Relaxed structures from a DFT study of interstitial O near the interface of HfO2/SiO2 on Si(001)

They can include metastable forms and reference structures, such as a clean host or a free molecule. Learned potentials proposed many of the starting structures, and made any amorphous part.

A periodic cell (H8Hf66O261Si244), relaxed in HSE06:
579
Lattice="10.8885 10.8885 0 -10.8885 10.8885 0 1.0762 -0.3654 37.9438" pbc="T T T"
O 2.848 13.625 0.149
O -2.571 8.118 0.206
O -8.035 13.617 0.155
O -2.567 19.003 0.207
Si -1.428 9.269 0.259
Si -6.858 14.74 0.287
Si 4.027 14.745 0.281
Si -1.425 20.156 0.26
Si 1.595 1.73 0.42
Si 2.005 7.058 0.371
Si -6.786 9.394 0.423
Si 4.105 9.395 0.425
Si 1.594 12.622 0.417
Si 2.004 17.946 0.369
Si -3.688 6.977 0.493
Si -3.686 17.864 0.495
Si -1.713 3.575 0.617
Si -3.383 12.688 0.577
Si 7.504 12.686 0.576
Si -1.713 14.466 0.617
Si 0.241 8.153 1.539
Si 0.243 19.039 1.543
Si -8.061 10.945 1.621
Si 2.828 10.95 1.617
Si 5.666 13.677 1.648
Si 3.025 5.464 1.713
Si -5.257 8.197 1.742
Si 5.635 8.197 1.743
Si -2.408 10.907 1.711
Si 8.482 10.905 1.711
Si -5.218 13.672 1.66
Si 3.023 16.355 1.711
Si -2.583 5.39 1.795
Si -2.579 16.278 1.8
Si 0.1 2.765 1.853
Si 0.1 13.656 1.852
Si -1.107 6.802 2.985
Si -9.364 9.536 2.993
Si 1.522 9.543 2.987
Si -3.859 9.577 3.04
Si 7.034 9.574 3.043
Si -6.62 12.271 2.976
Si 4.27 12.279 2.97
Si -1.102 17.687 2.992
Si -3.977 4.114 3.144
Si 1.557 4.163 3.062
Si -6.553 6.807 3.119
Si 4.339 6.806 3.119
Si 1.557 15.055 3.061
Si -1.107 1.294 3.186
Si -1.109 12.186 3.185
Si -3.967 15.001 3.155
Si -2.557 2.71 4.413
Si 0.204 5.495 4.425
Si -7.981 8.196 4.38
Si -2.489 8.172 4.361
Si 2.906 8.201 4.368
Si -5.262 10.921 4.379
Si 5.631 10.93 4.369
Si -7.964 13.633 4.371
Si -2.543 13.602 4.429
Si 2.925 13.638 4.368
Si 0.212 16.383 4.435
Si -2.484 19.055 4.366
Si -5.254 5.474 4.526
Si 5.639 5.473 4.529
Si -10.634 10.837 4.489
Si 0.252 10.843 4.487
Si -1.184 4.1 5.736
Si 4.278 9.564 5.732
Si 4.246 4.088 5.793
Si -3.843 6.845 5.789
Si 7.054 6.838 5.796
Si 1.556 6.86 5.757
Si -1.161 9.507 5.784
Si -6.609 9.55 5.753
Si -9.286 12.264 5.778
Si -3.911 12.259 5.771
Si 1.6 12.272 5.773
Si 6.985 12.252 5.775
Si -1.16 14.986 5.763
Si 4.25 14.974 5.794
Si 1.567 17.737 5.775
Si -1.151 20.386 5.79
Si 0.172 2.73 7.082
Si -2.51 5.456 7.141
Si 2.895 5.487 7.106
Si -5.234 8.2 7.129
Si 5.657 8.221 7.1
Si -2.532 10.894 7.107
Si 2.946 10.919 7.139
Si 8.369 10.884 7.113
Si -5.256 13.625 7.128
Si 0.209 13.624 7.122
Si 5.637 13.62 7.127
Si 2.91 16.364 7.129
Si 0.197 8.169 7.151
Si -7.936 10.914 7.157
Si -2.499 16.337 7.16
Si 0.208 19.05 7.162
Si 1.49 4.139 8.412
Si 4.274 6.86 8.434
Si -1.16 1.358 8.473
Si -3.885 4.082 8.481
Si -6.592 6.812 8.483
Si -1.172 6.824 8.512
Si -9.311 9.531 8.494
Si 7.03 9.541 8.494
Si -3.877 9.564 8.495
Si 1.557 9.553 8.475
Si -6.58 12.287 8.52
Si -1.183 12.264 8.466
Si 4.315 12.266 8.506
Si -3.899 14.973 8.491
Si 1.561 15.004 8.48
Si -1.143 17.693 8.53
Si 2.869 2.815 9.737
Si -5.234 5.444 9.846
Si 5.638 5.515 9.786
Si 2.936 8.21 9.831
Si 0.157 10.882 9.82
Si 11.084 10.873 9.84
Si 8.353 13.595 9.839
Si 2.956 13.668 9.82
Si 0.178 5.458 9.852
Si -7.932 8.182 9.855
Si -2.538 8.192 9.871
Si 8.371 8.169 9.878
Si -5.2 10.925 9.88
Si 5.696 10.912 9.853
Si -2.546 13.6 9.86
Si 0.213 16.33 9.879
Si 1.601 1.386 11.085
Si 4.08 4.335 11.063
Si 1.567 12.266 11.061
Si -1.197 4.081 11.179
Si -3.898 6.81 11.211
Si 6.987 6.805 11.218
Si 1.499 6.901 11.166
Si -6.522 9.525 11.2
Si 4.356 9.536 11.181
Si -1.193 14.968 11.191
Si 4.328 14.981 11.246
Si 1.591 17.706 11.211
Si 9.719 9.531 11.257
Si -1.194 9.55 11.259
Si -3.802 12.192 11.303
Si 7.035 12.241 11.267
O -6.094 14.306 12.189
Si 0.189 2.658 12.418
Si -7.861 10.979 12.433
Si 2.973 10.973 12.39
Si 0.182 13.537 12.425
Si -2.542 5.455 12.557
Si 2.852 5.642 12.55
Si -5.205 8.161 12.633
Si 0.187 8.206 12.57
Si 5.685 8.183 12.617
Si 5.687 13.61 12.639
Si -2.546 16.325 12.576
Si 2.978 16.385 12.577
Si 0.229 19.055 12.582
Si -2.534 10.817 12.729
Si 8.342 10.848 12.678
Si -4.987 13.381 12.928
Si 1.578 4.034 13.671
Si -9.191 9.594 13.741
Si 1.686 9.592 13.729
Si 1.55 14.924 13.689
Si -1.136 6.79 13.913
Si -1.071 12.199 13.931
Si 4.29 12.199 13.914
Si 9.805 12.201 13.903
Si -1.15 17.682 13.933
Si 4.255 6.911 14.014
Si 7.029 14.994 14.005
Si 4.256 17.768 14.036
Si 7.015 9.48 14.13
Si -6.528 12.059 14.083
Si -3.756 14.979 14.126
Si -3.875 9.43 14.168
Si 0.082 5.151 15.041
Si 0.585 0.185 15.143
Si 2.675 2.506 15.051
Si 2.637 13.405 15.057
Si 0.106 16.075 15.076
Si -2.142 2.954 15.165
Si -7.625 8.696 15.232
Si 3.3 8.764 15.204
Si 5.11 10.398 15.213
Si 0.593 11.061 15.152
Si -5.019 5.738 15.301
Si 5.858 5.745 15.301
Si -5.779 10.245 15.345
Si -2.043 13.853 15.253
Si 8.239 7.842 15.45
Si -2.624 7.802 15.456
O 1.565 1.419 15.559
O -1.026 4.069 15.64
O 1.591 12.272 15.592
O 7.034 6.788 15.736
O -0.906 14.939 15.741
O -3.807 6.727 15.762
H 0.848 5.785 16.135
H 0.91 16.739 16.127
O 3.051 3.339 16.394
O 3.043 14.226 16.397
O 8.188 13.081 16.498
O 0.342 10.242 16.552
H 5.39 10.827 16.613
O -2.619 13.058 16.559
O 0.344 21.153 16.552
O 5.119 5.409 16.713
O 2.518 8.653 16.674
O 5.131 16.269 16.707
O 2.458 19.478 16.688
H -5.483 10.614 16.758
O -1.958 8.079 16.939
O -1.991 18.981 16.943
Si 1.312 9.359 17.524
Si 1.287 20.248 17.53
O -4.386 14.443 17.844
Si 2.599 3.382 17.944
Si 2.592 14.278 17.949
O 6.49 14.428 17.896
O -0.829 5.918 17.986
Si -3.002 13.62 18.025
Si 7.878 13.604 17.995
O -0.833 16.827 17.984
O 1.085 3.989 18.084
O 1.083 14.894 18.096
Si -5.557 15.526 18.107
Si 5.327 15.524 18.116
Si -1.076 7.505 18.185
O 0.36 8.246 18.207
Si -1.11 18.41 18.192
O 0.31 19.175 18.234
O -1.65 3.48 18.478
O -8.218 12.784 18.547
O -1.66 14.401 18.528
O 3.85 4.188 18.619
Si -0.374 4.499 18.641
O 2.666 12.792 18.552
O 3.841 15.087 18.623
O -8.894 10.257 18.677
O 1.984 10.261 18.687
Si -0.373 15.413 18.652
O -3.441 12.43 18.998
O 7.481 12.388 18.956
O 5.961 5.548 19.288
O -4.938 5.564 19.287
Si -8.814 11.647 19.508
Si 2.071 11.653 19.512
O -1.85 7.752 19.617
O -1.886 18.64 19.626
O 0.568 1.256 19.878
O 0.567 12.155 19.883
O -4.224 10.093 19.977
O 6.668 10.083 19.973
O -0.173 4.738 20.214
Si 7.538 11.44 20.247
O -0.163 15.666 20.223
Si -3.355 11.448 20.262
O 9.129 11.148 20.449
O -1.76 11.159 20.437
Si -4.51 5.195 20.806
Si -4.508 16.08 20.811
O -7.951 11.492 20.858
O 2.936 11.495 20.86
Si -0.492 1.033 21.049
Si -0.496 11.929 21.05
O -3.07 4.543 21.094
O -3.07 15.43 21.104
Si -1.685 7.993 21.215
Si -1.696 18.884 21.222
Hf -4.893 8.811 21.299
Hf 5.994 8.807 21.296
O -5.617 15.061 21.444
O 5.272 15.063 21.44
O -4.519 6.67 21.499
O 6.368 6.669 21.499
O -0.531 8.956 21.611
O 7.073 12.106 21.634
O -0.535 19.841 21.611
O 3.245 5.777 21.673
O -3.806 12.1 21.657
O 3.246 16.666 21.672
Hf -1.177 4.471 21.824
Hf -1.173 15.367 21.825
O -0.849 2.419 21.888
O -6.737 8.246 21.877
O 4.15 8.245 21.882
O -0.852 13.315 21.889
O -3.035 8.563 22.027
O 7.847 8.567 22.04
O -1.57 6.582 22.065
O -1.577 17.474 22.072
O 2.846 3.166 22.176
Si 3.881 4.387 22.2
O 1.555 7.721 22.154
O 2.847 14.056 22.176
Si 3.882 15.276 22.199
O 1.557 18.611 22.15
O 0.161 0.288 22.332
O 0.152 11.18 22.333
Si 3.015 7.206 22.374
Si 3.017 18.096 22.372
O -5.474 10.271 22.583
O 5.413 10.272 22.576
Hf -7.754 11.941 22.773
Hf 3.134 11.943 22.773
Hf 0.697 9.252 23.129
Hf 0.697 20.137 23.127
O 0.384 4.816 23.15
O 0.385 15.708 23.154
Hf -3.313 6.646 23.319
O -8.294 9.976 23.282
O 2.592 9.978 23.28
Hf -3.316 17.535 23.325
Hf -4.312 11.747 23.538
Hf 6.577 11.75 23.523
O -6.001 12.838 23.577
O 4.889 12.839 23.572
O 1.584 1.834 23.722
O 1.582 12.725 23.721
O -4.421 5.025 23.828
O -4.423 15.913 23.831
Hf -0.453 1.558 23.945
O 3.835 4.618 23.854
O -2.037 4.879 23.944
Hf -0.455 12.449 23.948
O 3.836 15.508 23.852
O -2.038 15.769 23.949
O 3.346 7.229 24.046
O -5.01 7.623 24.041
O 5.876 7.622 24.046
O -2.484 12.89 24.009
O 8.405 12.889 23.999
O 3.347 18.118 24.044
Hf -6.448 9.209 24.129
Hf 4.441 9.21 24.126
Hf 1.839 3.844 24.179
Hf 1.84 14.734 24.18
Hf -0.468 6.049 24.727
O 0.569 7.845 24.661
O -0.252 10.63 24.734
O 10.636 10.628 24.733
Hf -0.469 16.937 24.732
O 0.57 18.732 24.66
O -2.167 7.453 24.78
O -2.168 18.341 24.784
O -4.673 10.166 24.903
O 6.216 10.17 24.893
Hf 5.037 5.934 24.994
Hf -3.393 14.513 25.019
Hf 7.497 14.511 25.015
Hf 5.04 16.824 24.992
O -7.179 11.234 25.071
O 3.709 11.235 25.067
O 0.112 3.076 25.259
O 0.113 13.966 25.261
O 1.37 5.5 25.455
O -4.318 12.58 25.534
O 6.573 12.581 25.525
O 1.37 16.388 25.459
Hf -6.357 13.092 25.71
Hf 4.534 13.092 25.706
O 2.709 3.021 25.895
O 2.711 13.909 25.894
O -5.309 14.911 25.936
O 5.582 14.911 25.932
Hf 2.151 7.331 26.011
O -7.184 8.788 26.028
O 3.703 8.79 26.025
Hf 2.153 18.219 26.012
O -4.196 6.285 26.332
O 6.691 6.285 26.333
O 3.748 6.041 26.511
O -2.283 9.781 26.521
O 8.606 9.781 26.52
O 3.751 16.929 26.509
O -1.106 6.011 26.604
O -1.107 16.9 26.608
Hf -2.591 7.594 26.781
Hf 8.297 7.594 26.784
Hf -0.364 10.444 26.789
Hf 10.525 10.443 26.788
Hf -4.065 10.657 26.762
Hf 6.824 10.659 26.753
O 1.454 0.787 26.86
O -2.907 3.768 26.911
O 1.277 9.136 26.873
Hf -7.872 10.484 26.913
Hf 3.017 10.485 26.911
O 1.454 11.676 26.859
O -2.908 14.658 26.915
O 1.277 20.023 26.873
O -0.962 1.47 27.047
O -0.962 12.359 27.049
Hf 0.932 2.724 27.162
Hf 0.932 13.613 27.162
O 4.689 11.802 27.347
O -6.202 11.803 27.351
O -4.385 8.837 27.567
O 6.502 8.84 27.564
Hf -4.382 4.932 27.898
Hf -4.383 15.822 27.901
O -0.917 7.946 28.019
O -0.917 18.835 28.021
O 1.936 6.914 28.067
O 1.939 17.803 28.067
O -0.507 3.927 28.203
O -3.632 12.042 28.188
O 7.256 12.042 28.182
O -0.507 14.816 28.204
O 2.236 3.798 28.322
O 2.237 14.687 28.321
Hf -2.02 13.401 28.384
Hf 8.868 13.4 28.381
Hf 3.373 5.482 28.495
O -2.866 6.187 28.546
O -5.985 14.585 28.474
O 4.904 14.584 28.47
Hf 3.375 16.37 28.494
O -2.868 17.077 28.548
Hf -0.935 5.872 28.745
Hf -0.936 16.76 28.748
O -5.675 6.412 28.848
O 5.212 6.414 28.848
O -8.12 9.73 28.875
O 2.77 9.729 28.873
O -0.271 10.34 28.869
O 10.619 10.34 28.868
Hf 0.828 8.524 28.975
Hf 0.829 19.412 28.976
Hf -5.299 12.784 29.206
Hf 5.59 12.782 29.203
O 0.917 1.881 29.362
Hf -5.124 8.348 29.394
Hf 5.763 8.352 29.393
O 0.916 12.77 29.361
O -3.595 14.368 29.413
O 7.293 14.367 29.411
O -5.49 10.5 29.651
O 5.398 10.502 29.652
O -7.164 12.411 29.903
O 3.723 12.411 29.899
O 0.172 6.949 30.11
O 0.174 17.837 30.111
Hf 2.35 2.985 30.206
Hf 2.35 13.873 30.204
O -1.626 12.771 30.271
O 9.262 12.77 30.268
O 2.889 5.119 30.378
O -3.515 8.23 30.38
O 7.372 8.232 30.379
O 2.89 16.007 30.377
Hf -7.285 10.381 30.526
Hf 3.602 10.382 30.525
Hf -0.001 11.386 30.583
Hf 10.887 11.385 30.583
O -1.348 4.655 30.764
O -1.349 15.545 30.764
O -6.476 8.499 30.901
O 4.412 8.5 30.9
O 0.903 9.37 30.882
O 0.901 20.258 30.883
O -5.037 13.39 31.248
O 5.851 13.39 31.245
Hf -2.964 14.14 31.402
Hf 7.924 14.141 31.4
O 1.938 0.858 31.607
O 1.938 11.747 31.605
O 1.063 3.697 31.669
O 1.062 14.586 31.668
Si -3.175 8.419 31.945
Si 7.713 8.42 31.944
Si -0.306 4.505 31.977
Si -0.306 15.394 31.976
O 3.51 3.401 32.062
O -3.818 4.931 32.092
Hf 0.273 7.874 32.139
O 3.51 14.288 32.061
O -3.817 15.82 32.096
Hf 0.272 18.763 32.14
O -1.716 7.857 32.196
O -1.717 18.746 32.194
O 2.401 7.225 32.259
O -3.421 9.962 32.331
O 7.467 9.963 32.33
O -1.01 10.995 32.278
O 9.878 10.996 32.278
O 2.4 18.113 32.259
Hf 2.518 5.2 32.462
Si -6.063 13.494 32.515
Si 4.825 13.493 32.512
Hf 2.518 16.088 32.46
O 0.355 5.824 32.615
O -3.071 12.607 32.636
O 7.818 12.608 32.635
O 0.355 16.712 32.616
O -7.681 9.851 32.701
O 3.206 9.851 32.7
O -4.378 7.599 32.762
O 6.511 7.6 32.761
Si -2.476 11.148 32.932
Si 8.412 11.149 32.931
O -6.646 12.017 32.881
O 4.242 12.016 32.878
O 4.733 5.966 32.952
Hf -6.831 7.967 32.962
Hf 4.058 7.967 32.962
Si -8.154 11.372 32.996
Si 2.734 11.372 32.994
O 4.734 16.854 32.952
O -1.107 3.602 33.094
Si -4.507 5.951 33.101
Si 6.381 5.952 33.102
O -1.108 14.49 33.092
O 0.293 8.72 33.932
O -5.464 14.2 33.855
O 5.425 14.198 33.852
O 0.292 19.608 33.933
O 1.916 0.789 34.315
O 1.914 11.678 34.313
O 2.441 5.225 34.422
O 2.442 16.112 34.42
O -3.7 5.848 34.513
O -3.702 16.74 34.516
O -2.622 10.967 34.554
O 8.264 10.969 34.553
Si -0.901 14.332 34.749
Si -0.9 3.444 34.751
O 3.419 7.638 34.818
O 3.418 18.526 34.818
O 0.622 2.887 35.1
O 0.621 13.777 35.098
O 3.484 2.528 35.342
O -1.26 4.913 35.306
O -1.628 7.463 35.251
O -2.092 13.399 35.27
O 3.483 13.416 35.338
O 8.797 13.399 35.27
O -1.262 15.801 35.303
O -1.629 18.352 35.253
Si 2.447 6.476 35.44
Si -0.137 8.143 35.365
Si -5.781 13.679 35.382
Si 5.107 13.68 35.379
Si 2.446 17.362 35.439
Si -0.137 19.03 35.366
Si 1.954 1.951 35.455
Si -2.407 6.064 35.483
O -4.687 12.462 35.52
O 6.202 12.465 35.522
Si 1.953 12.84 35.453
Si -2.408 16.953 35.485
Si -3.075 12.139 35.567
Si 7.813 12.139 35.567
O 0.941 6.999 35.731
O 0.94 17.884 35.728
O -0.092 9.222 36.608
O -5.458 14.68 36.629
O 5.427 14.686 36.622
O -0.089 20.108 36.61
O 1.869 1.253 36.914
O 2.87 5.912 36.905
O 1.867 12.143 36.911
O 2.868 16.799 36.904
O -3.035 6.008 36.978
O -3.033 16.893 36.981
O -2.744 11.687 37.071
O 8.146 11.684 37.07
H -0.158 3.632 37.23
H -5.065 9.603 37.157
H 5.827 9.6 37.157
H -0.16 14.525 37.23
O -6.796 7.901 37.895
O 4.095 7.9 37.899
